Relaxed structures from a DFT study of the Σ35 (513)[11-2] symmetric tilt grain boundary in bcc Ta

They can include metastable forms and reference structures, such as a clean host or a free molecule. Learned potentials proposed many of the starting structures, and made any amorphous part.

One form of the boundary (Ta86), relaxed in r2SCAN:
86
Lattice="8.0951 0 0 -1.3492 7.9819 0 0 0 24.5041" pbc="T T T"
Ta 4.033 6.892 0.068
Ta 5.368 4.386 0.406
Ta 6.731 1.893 0.634
Ta 6.711 7.321 0.88
Ta -0.014 4.796 1.15
Ta 1.325 2.327 1.36
Ta 1.307 7.828 1.694
Ta 2.741 5.291 2.039
Ta 4.016 2.698 2.218
Ta 5.285 0.202 2.479
Ta -0.048 0.766 3.258
Ta 6.681 3.272 3.367
Ta 5.333 5.915 3.395
Ta 0.019 6.216 3.449
Ta 1.387 3.65 3.81
Ta 2.61 1.083 4.461
Ta 4.017 3.713 4.671
Ta 2.464 6.452 4.703
Ta 5.76 0.797 5.06
Ta 0.109 2.147 5.766
Ta -0.265 4.868 5.796
Ta -1.101 7.42 5.816
Ta 4.401 6.234 6.572
Ta 5.676 3.433 6.681
Ta 3.998 1.175 7.011
Ta 2.542 3.787 7.024
Ta 1.433 6.364 7.513
Ta 1.442 0.901 7.916
Ta 6.767 0.551 8.181
Ta -0.009 3.415 8.304
Ta 6.733 5.947 8.369
Ta 5.345 2.824 9.192
Ta 4.048 5.34 9.194
Ta 2.763 7.875 9.5
Ta 2.667 2.449 9.812
Ta 1.387 4.996 10.097
Ta 0.038 7.471 10.355
Ta 0.025 1.98 10.677
Ta 6.804 4.527 10.922
Ta 5.432 7.016 11.084
Ta 5.404 1.507 11.505
Ta 4.044 4.049 11.727
Ta 2.713 6.564 12.002
Ta 2.713 1.09 12.32
Ta 1.378 3.596 12.658
Ta 0.015 6.089 12.886
Ta 0.035 0.661 13.132
Ta 6.76 3.186 13.402
Ta 5.421 5.655 13.612
Ta 5.439 0.154 13.946
Ta 4.005 2.691 14.291
Ta 2.73 5.284 14.471
Ta 1.461 7.78 14.731
Ta 6.794 7.216 15.51
Ta 1.413 2.067 15.647
Ta 0.065 4.71 15.619
Ta 6.726 1.766 15.701
Ta 5.359 4.332 16.062
Ta 4.136 6.899 16.713
Ta 2.729 4.269 16.923
Ta 4.282 1.529 16.955
Ta 0.986 7.185 17.312
Ta 7.011 3.114 18.048
Ta 6.637 5.835 18.018
Ta 7.847 0.562 18.069
Ta 2.345 1.748 18.824
Ta 1.07 4.549 18.933
Ta 4.203 4.195 19.276
Ta 2.748 6.806 19.263
Ta 5.312 1.618 19.765
Ta 5.304 7.081 20.168
Ta -0.021 7.431 20.433
Ta 0.013 2.035 20.621
Ta 6.755 4.567 20.556
Ta 2.698 2.642 21.446
Ta 1.401 5.158 21.444
Ta 3.983 0.107 21.752
Ta 4.079 5.533 22.064
Ta 5.359 2.986 22.349
Ta 6.708 0.511 22.607
Ta 6.721 6.002 22.929
Ta -0.058 3.455 23.174
Ta 1.314 0.966 23.336
Ta 1.342 6.475 23.757
Ta 2.702 3.932 23.979
Ta 4.033 1.418 24.254

One form of the boundary (Ta92), relaxed in r2SCAN:
92
Lattice="8.0951 0 0 -1.3492 7.9819 0 0 0 26.1869" pbc="T T T"
Ta 4.712 2.238 0.37
Ta 4.695 7.693 0.556
Ta 6.034 5.19 0.824
Ta 7.429 2.677 1.134
Ta 0.679 0.151 1.418
Ta 0.683 5.614 1.688
Ta 2.006 3.128 1.979
Ta 3.349 0.638 2.34
Ta 3.361 6.124 2.544
Ta 4.687 3.557 2.801
Ta 6.087 1.02 3.068
Ta 6.06 6.541 3.301
Ta 7.387 4.046 3.614
Ta 0.715 1.521 3.959
Ta 0.656 6.911 4.159
Ta 1.921 4.425 4.398
Ta 4.674 4.989 5.174
Ta 3.312 2.163 5.324
Ta 3.311 7.494 5.289
Ta 6.088 2.452 5.373
Ta 6.115 7.87 5.741
Ta -0.768 5.3 6.398
Ta 0.448 2.686 6.62
Ta 0.652 7.94 6.6
Ta 2.373 5.025 6.977
Ta 5.79 1.11 7.716
Ta 4.95 3.661 7.731
Ta 4.818 6.372 7.686
Ta 2.376 2.47 8.495
Ta 2.294 7.654 8.619
Ta 0.511 0.026 8.938
Ta 0.625 5.393 8.942
Ta 7.503 2.613 9.425
Ta 6.157 5.127 9.821
Ta 3.386 4.784 10.091
Ta 4.709 7.642 10.223
Ta 4.698 2.189 10.295
Ta 2.027 1.586 11.131
Ta 1.978 7.046 11.13
Ta 0.736 4.12 11.431
Ta -0.72 6.67 11.725
Ta 7.455 1.244 11.995
Ta 6.119 3.712 12.249
Ta 4.727 6.19 12.581
Ta 4.764 0.771 12.876
Ta 3.401 3.262 13.042
Ta 2.034 5.744 13.463
Ta 2.051 0.289 13.649
Ta 0.712 2.792 13.917
Ta -0.684 5.305 14.227
Ta 6.067 7.831 14.511
Ta 6.063 2.368 14.781
Ta 4.74 4.854 15.072
Ta 3.397 7.344 15.434
Ta 3.385 1.858 15.637
Ta 2.059 4.425 15.894
Ta 0.659 6.962 16.162
Ta 0.686 1.441 16.395
Ta -0.641 3.935 16.707
Ta 6.031 6.461 17.053
Ta 6.09 1.071 17.252
Ta 4.825 3.556 17.492
Ta 2.072 2.993 18.267
Ta 3.435 0.488 18.382
Ta 3.434 5.819 18.418
Ta 0.658 5.53 18.466
Ta 0.631 0.112 18.834
Ta 7.514 2.682 19.492
Ta 6.093 0.042 19.694
Ta 6.298 5.296 19.714
Ta 4.373 2.957 20.07
Ta 1.928 1.61 20.78
Ta 1.796 4.321 20.824
Ta 0.956 6.871 20.81
Ta 4.37 5.512 21.588
Ta 4.452 0.328 21.713
Ta 6.121 2.589 22.036
Ta 6.235 7.955 22.032
Ta -0.757 5.369 22.518
Ta 0.588 2.855 22.915
Ta 3.359 3.198 23.184
Ta 2.037 0.34 23.316
Ta 2.048 5.793 23.388
Ta 4.768 0.936 24.223
Ta 4.719 6.396 24.224
Ta 6.01 3.862 24.525
Ta 7.466 1.312 24.819
Ta -0.709 6.737 25.089
Ta 0.627 4.27 25.342
Ta 2.019 1.792 25.674
Ta 1.982 7.211 25.97
Ta 3.345 4.72 26.135

One form of the boundary (Ta92), relaxed in r2SCAN:
92
Lattice="8.0951 0 0 -1.3492 7.9819 0 0 0 26.0291" pbc="T T T"
Ta 0.9 4.079 0.009
Ta 2.259 1.53 0.251
Ta 2.248 6.985 0.506
Ta 3.613 4.471 0.833
Ta 4.948 1.956 1.127
Ta 4.934 7.435 1.36
Ta 6.284 4.933 1.628
Ta 7.661 2.432 1.939
Ta -0.429 7.904 2.148
Ta 0.929 5.378 2.442
Ta 2.277 2.908 2.833
Ta 3.608 0.411 3.056
Ta 3.577 5.855 3.391
Ta 4.92 3.328 3.661
Ta 6.282 0.821 3.842
Ta 6.299 6.262 4.014
Ta -0.378 3.788 4.406
Ta 0.999 1.297 4.636
Ta 0.929 6.663 4.809
Ta 2.288 4.281 5.655
Ta 3.575 1.792 5.889
Ta 5.008 4.855 6.033
Ta 3.545 7.294 5.993
Ta 6.273 2.363 6.226
Ta 6.304 7.716 6.324
Ta -0.253 4.735 7.083
Ta 0.83 2.088 7.3
Ta 0.754 7.375 7.296
Ta 5.926 0.896 8.371
Ta 4.593 3.508 8.412
Ta 5.857 6.211 8.407
Ta 3.076 6.055 8.6
Ta 3.222 0.825 9.1
Ta 1.877 3.41 9.309
Ta 0.428 5.834 9.706
Ta 0.479 0.401 9.808
Ta 7.252 2.912 9.928
Ta 5.832 5.21 10.736
Ta 4.479 7.767 10.776
Ta 4.521 2.323 10.993
Ta 3.112 4.849 11.288
Ta 1.792 7.398 11.618
Ta 1.808 1.92 11.841
Ta 0.46 4.41 12.142
Ta -0.876 6.966 12.459
Ta 7.224 1.453 12.64
Ta 5.846 3.903 13.024
Ta 4.487 6.452 13.265
Ta 4.498 0.997 13.521
Ta 3.133 3.51 13.848
Ta 1.798 6.026 14.142
Ta 1.812 0.547 14.375
Ta 0.462 3.049 14.643
Ta -0.915 5.55 14.954
Ta 7.175 0.078 15.162
Ta 5.817 2.604 15.457
Ta 4.469 5.074 15.848
Ta 3.138 7.571 16.071
Ta 3.169 2.127 16.406
Ta 1.826 4.654 16.676
Ta 0.464 7.161 16.857
Ta 0.447 1.72 17.029
Ta 7.124 4.194 17.421
Ta 5.747 6.685 17.65
Ta 5.816 1.319 17.824
Ta 4.458 3.701 18.669
Ta 3.171 6.19 18.903
Ta 3.201 0.688 19.008
Ta 1.738 3.127 19.048
Ta 0.473 5.618 19.241
Ta 0.442 0.266 19.338
Ta 6.999 3.246 20.098
Ta 5.992 0.607 20.311
Ta 5.916 5.894 20.315
Ta 0.889 1.771 21.422
Ta 2.153 4.474 21.427
Ta 0.82 7.086 21.386
Ta 3.67 1.927 21.615
Ta 3.524 7.157 22.114
Ta 4.869 4.572 22.324
Ta 6.318 2.148 22.721
Ta 6.267 7.581 22.822
Ta -0.506 5.07 22.942
Ta 2.267 0.215 23.791
Ta 0.914 2.772 23.751
Ta 2.225 5.659 24.008
Ta 3.634 3.133 24.303
Ta 4.954 0.584 24.633
Ta 4.938 6.062 24.856
Ta 6.286 3.572 25.157
Ta 7.622 1.016 25.474
Ta -0.478 6.528 25.654

One form of the boundary (Ta176), relaxed in r2SCAN:
176
Lattice="9.4443 -7.9819 0 6.7459 7.9819 0 0 0 24.9678" pbc="T T T"
Ta 13.519 -0.21 0.089
Ta 6.777 -2.692 0.323
Ta 5.434 5.304 0.298
Ta 6.773 2.774 0.52
Ta 8.129 -5.21 0.682
Ta 9.474 -7.724 0.882
Ta 8.138 0.227 0.858
Ta 8.129 5.707 1
Ta 9.437 -2.273 1.243
Ta 9.428 3.177 1.238
Ta 10.822 -4.71 1.469
Ta 2.765 0.775 1.606
Ta 4.053 -1.868 2.033
Ta 12.187 -1.759 2.094
Ta 5.454 -4.356 2.174
Ta 4.133 3.753 2.232
Ta 10.798 0.902 2.263
Ta 5.438 1.187 2.318
Ta 13.61 1.095 2.589
Ta 6.775 -1.344 2.796
Ta 14.917 -1.295 2.933
Ta 7.027 4.341 3.15
Ta 8.035 1.61 3.325
Ta 9.503 -6.359 3.39
Ta 8.037 -3.932 3.398
Ta 1.522 -0.896 3.379
Ta 9.378 -0.987 3.708
Ta 9.937 3.585 3.907
Ta 10.865 -3.334 4.035
Ta 2.741 2.181 4.156
Ta 4.314 -0.243 4.427
Ta 5.484 2.41 4.637
Ta 5.504 -2.968 4.653
Ta 12.11 -0.646 4.688
Ta 12.337 2.157 4.722
Ta 4.177 4.924 4.72
Ta 2.713 -2.041 5.535
Ta 9.749 1.122 5.463
Ta 1.343 0.621 5.755
Ta 9.483 -4.696 5.852
Ta 8.152 -2.061 5.898
Ta 14.65 0.681 5.885
Ta 7.945 3.453 5.866
Ta 6.617 6.087 5.999
Ta 6.915 0.525 6.129
Ta 6.826 -4.503 6.739
Ta 5.334 3.364 7.032
Ta 5.299 -1.944 7.122
Ta 13.478 -1.919 7.086
Ta 4.005 0.519 7.136
Ta 10.774 3.195 7.08
Ta 12.118 0.617 7.236
Ta 2.637 3.011 7.232
Ta 10.804 -2.464 7.392
Ta 9.42 -0.079 7.96
Ta 9.35 5.318 8.062
Ta 1.323 -0.194 8.209
Ta 9.453 -5.648 8.315
Ta 8.072 2.365 8.356
Ta 8.176 -3.012 8.541
Ta 6.683 4.947 8.732
Ta 6.786 -0.482 8.868
Ta 14.803 -0.457 8.883
Ta 13.488 2.048 9.173
Ta 5.362 1.928 9.307
Ta 5.402 -3.46 9.457
Ta 4.006 4.497 9.482
Ta 12.117 -0.943 9.653
Ta 4.083 -0.936 9.79
Ta 10.795 1.577 9.906
Ta 2.688 1.561 10.01
Ta 10.785 -3.929 10.17
Ta 9.425 4.033 10.379
Ta 9.453 -1.4 10.452
Ta 8.083 6.537 10.654
Ta 9.445 -6.89 10.819
Ta 8.095 1.097 10.837
Ta 8.104 -4.345 11.051
Ta 6.708 3.585 11.217
Ta 6.767 -1.835 11.336
Ta 5.366 6.112 11.432
Ta 13.455 0.658 11.636
Ta 5.383 0.626 11.8
Ta 12.082 3.159 11.938
Ta 4.016 3.116 12.009
Ta 12.1 -2.351 12.145
Ta 4.055 -2.252 12.283
Ta 10.775 0.229 12.421
Ta 2.671 0.21 12.573
Ta 10.756 -5.304 12.781
Ta 9.413 2.692 12.806
Ta 9.418 -2.774 13.004
Ta 8.061 5.21 13.166
Ta 8.052 -0.227 13.342
Ta 6.717 7.724 13.366
Ta 8.061 -5.707 13.484
Ta 6.763 -3.177 13.722
Ta 6.753 2.273 13.727
Ta 5.369 4.71 13.953
Ta 13.425 -0.775 14.09
Ta 12.137 1.868 14.517
Ta 4.003 1.759 14.578
Ta 12.057 -3.753 14.716
Ta 5.392 -0.902 14.747
Ta 10.736 4.356 14.658
Ta 10.753 -1.187 14.802
Ta 2.58 -1.095 15.073
Ta 9.415 1.344 15.28
Ta 1.273 1.295 15.417
Ta 9.163 -4.341 15.634
Ta 8.155 -1.61 15.809
Ta 14.668 0.896 15.863
Ta 8.153 3.932 15.882
Ta 6.687 6.359 15.874
Ta 6.813 0.987 16.192
Ta 6.253 -3.585 16.391
Ta 5.325 3.334 16.519
Ta 13.449 -2.181 16.639
Ta 11.876 0.243 16.911
Ta 10.706 -2.41 17.121
Ta 10.686 2.968 17.137
Ta 12.014 -4.924 17.204
Ta 3.853 -2.157 17.206
Ta 4.08 0.646 17.172
Ta 6.441 -1.122 17.947
Ta 13.477 2.041 18.019
Ta 14.848 -0.621 18.239
Ta 6.707 4.696 18.336
Ta 8.246 -3.453 18.35
Ta 1.54 -0.681 18.369
Ta 8.038 2.061 18.382
Ta 9.573 -6.087 18.483
Ta 9.275 -0.525 18.613
Ta 9.364 4.503 19.223
Ta 10.856 -3.364 19.516
Ta 5.416 -3.195 19.564
Ta 12.185 -0.519 19.62
Ta 2.713 1.919 19.57
Ta 10.891 1.944 19.605
Ta 13.553 -3.011 19.716
Ta 4.072 -0.617 19.72
Ta 5.386 2.464 19.876
Ta 6.77 0.079 20.444
Ta 6.841 -5.318 20.546
Ta 14.867 0.194 20.692
Ta 8.118 -2.365 20.84
Ta 6.737 5.648 20.798
Ta 8.014 3.012 21.025
Ta 9.507 -4.947 21.216
Ta 1.387 0.457 21.367
Ta 9.404 0.482 21.352
Ta 2.702 -2.048 21.657
Ta 10.828 -1.928 21.791
Ta 10.788 3.46 21.941
Ta 12.184 -4.497 21.966
Ta 4.073 0.943 22.137
Ta 12.108 0.936 22.274
Ta 5.395 -1.577 22.39
Ta 13.502 -1.561 22.494
Ta 5.405 3.929 22.654
Ta 6.765 -4.033 22.863
Ta 6.737 1.4 22.936
Ta 8.107 -6.537 23.138
Ta 8.095 -1.097 23.321
Ta 6.745 6.89 23.303
Ta 8.086 4.345 23.535
Ta 9.482 -3.585 23.701
Ta 9.423 1.835 23.82
Ta 10.825 -6.112 23.916
Ta 2.735 -0.658 24.12
Ta 10.808 -0.626 24.284
Ta 4.108 -3.159 24.422
Ta 12.174 -3.116 24.493
Ta 4.09 2.351 24.629
Ta 12.135 2.252 24.767
Ta 5.415 -0.229 24.905

The cleaved cell (Ta86, net moment 0.7 μB), relaxed in r2SCAN:
86
Lattice="8.0951 0 0 -1.3492 7.9819 0 0 0 37.5041" pbc="T T F"
Ta 1.292 2.172 7.107
Ta -0.002 4.658 7.226
Ta 6.801 7.254 7.531
Ta 6.791 1.777 7.677
Ta 5.474 4.277 7.923
Ta 4.133 6.765 8.168
Ta 4.091 1.285 8.436
Ta 2.716 3.83 8.694
Ta 1.383 6.324 8.945
Ta 1.359 0.851 9.36
Ta 0.016 3.358 9.597
Ta 6.751 5.85 9.853
Ta 6.727 0.382 10.103
Ta 5.374 2.895 10.371
Ta 4.028 5.404 10.631
Ta 2.706 7.895 10.902
Ta 2.713 2.439 11.26
Ta 1.353 4.945 11.532
Ta -0.016 7.459 11.837
Ta 0 2.009 12.121
Ta 6.754 4.497 12.328
Ta 5.382 6.998 12.594
Ta 5.368 1.531 12.877
Ta 4.009 4.038 13.163
Ta 2.658 6.557 13.44
Ta 2.694 1.079 13.749
Ta 1.352 3.572 14.087
Ta -0.017 6.062 14.334
Ta 0.006 0.656 14.578
Ta 6.716 3.173 14.818
Ta 5.38 5.636 15.066
Ta 5.402 0.145 15.383
Ta 3.98 2.663 15.721
Ta 2.694 5.264 15.91
Ta 1.429 7.75 16.173
Ta 6.764 7.192 16.946
Ta 6.695 1.749 17.13
Ta 1.384 2.027 17.108
Ta 0.03 4.685 17.065
Ta 5.321 4.314 17.495
Ta 4.114 6.887 18.177
Ta 4.24 1.515 18.389
Ta 2.686 4.261 18.357
Ta 0.957 7.163 18.755
Ta 7.829 0.536 19.499
Ta 6.954 3.079 19.484
Ta 6.612 5.801 19.455
Ta 2.303 1.72 20.271
Ta 1.033 4.501 20.374
Ta 4.162 4.162 20.705
Ta 2.704 6.775 20.711
Ta 5.262 1.576 21.201
Ta 5.263 7.043 21.586
Ta -0.064 7.377 21.856
Ta 6.714 4.519 21.985
Ta -0.036 1.984 22.062
Ta 2.643 2.589 22.9
Ta 1.35 5.112 22.889
Ta 3.94 0.061 23.193
Ta 4.041 5.497 23.48
Ta 5.312 2.942 23.771
Ta 6.648 0.472 24.043
Ta 6.684 5.981 24.342
Ta -0.106 3.399 24.632
Ta 1.256 0.911 24.814
Ta 1.305 6.436 25.213
Ta 2.628 3.881 25.391
Ta 3.965 1.366 25.67
Ta 4.018 6.854 26.001
Ta 5.358 4.332 26.265
Ta 6.698 1.802 26.591
Ta 6.69 7.303 26.859
Ta -0.071 4.791 27.145
Ta 1.269 2.273 27.376
Ta 1.303 7.745 27.664
Ta 2.673 5.244 27.921
Ta 3.999 2.738 28.142
Ta 5.381 0.227 28.553
Ta 5.373 5.713 28.822
Ta 6.729 3.174 29.064
Ta 0.039 0.682 29.324
Ta 0.039 6.165 29.587
Ta 1.329 3.648 29.823
Ta 2.696 1.159 29.98
Ta 2.659 6.535 30.285
Ta 3.933 4.041 30.397

The cleaved cell (Ta86, net moment 0.5 μB), relaxed in r2SCAN:
86
Lattice="8.0951 0 0 -1.3492 7.9819 0 0 0 37.5041" pbc="T T F"
Ta -0.028 6.117 7.109
Ta 0.038 0.624 7.227
Ta 6.823 3.222 7.532
Ta 5.465 5.729 7.676
Ta 5.51 0.256 7.919
Ta 4.159 2.74 8.174
Ta 2.769 5.241 8.441
Ta 1.402 7.784 8.69
Ta 1.414 2.297 8.954
Ta 0.035 4.811 9.36
Ta 6.792 7.314 9.593
Ta 6.782 1.822 9.847
Ta 5.4 4.334 10.106
Ta 4.064 6.854 10.37
Ta 4.066 1.377 10.635
Ta 2.733 3.879 10.916
Ta 1.397 6.398 11.252
Ta 1.393 0.923 11.517
Ta 0.025 3.429 11.827
Ta 6.765 5.955 12.106
Ta 6.78 0.481 12.336
Ta 5.403 2.973 12.621
Ta 4.048 5.482 12.885
Ta 4.07 0.014 13.161
Ta 2.71 2.526 13.462
Ta 1.366 5.028 13.764
Ta 0.024 7.552 14.044
Ta 0.021 2.087 14.333
Ta 6.773 4.574 14.572
Ta 5.419 7.086 14.835
Ta 5.402 1.614 15.125
Ta 4.036 4.116 15.411
Ta 2.694 6.633 15.69
Ta 2.726 1.16 15.983
Ta 1.372 3.654 16.314
Ta 0.015 6.145 16.567
Ta 0.039 0.745 16.812
Ta 6.741 3.265 17.059
Ta 5.413 5.725 17.307
Ta 5.44 0.24 17.617
Ta 4.01 2.761 17.957
Ta 2.725 5.349 18.145
Ta 1.465 7.841 18.407
Ta 6.802 7.283 19.183
Ta 0.062 4.775 19.284
Ta 6.729 1.834 19.375
Ta 1.415 2.108 19.353
Ta 5.356 4.393 19.747
Ta 4.143 6.968 20.381
Ta 4.274 1.597 20.613
Ta 2.707 4.348 20.588
Ta 0.995 7.253 20.987
Ta 7.867 0.622 21.74
Ta 7.062 3.187 21.714
Ta 6.657 5.892 21.695
Ta 2.359 1.819 22.504
Ta 1.101 4.616 22.631
Ta 4.218 4.258 22.924
Ta 2.763 6.893 22.928
Ta 5.341 1.687 23.419
Ta 5.32 7.145 23.826
Ta -0.01 7.497 24.127
Ta 6.762 4.631 24.239
Ta 0.033 2.103 24.301
Ta 2.716 2.716 25.135
Ta 1.41 5.23 25.125
Ta 3.997 0.173 25.407
Ta 4.102 5.578 25.696
Ta 5.393 3.028 25.999
Ta 6.749 0.573 26.243
Ta 6.761 6.061 26.614
Ta -0.029 3.522 26.899
Ta 1.337 1.042 27.052
Ta 1.339 6.531 27.447
Ta 2.716 3.986 27.65
Ta 4.053 1.492 27.905
Ta 4.072 6.963 28.151
Ta 5.438 4.428 28.575
Ta 6.772 1.933 28.796
Ta 6.798 7.42 29.043
Ta 0.087 4.927 29.353
Ta 1.423 2.425 29.558
Ta 1.388 7.894 29.836
Ta 2.759 5.365 30.004
Ta 4.026 2.763 30.29
Ta 5.334 0.275 30.395
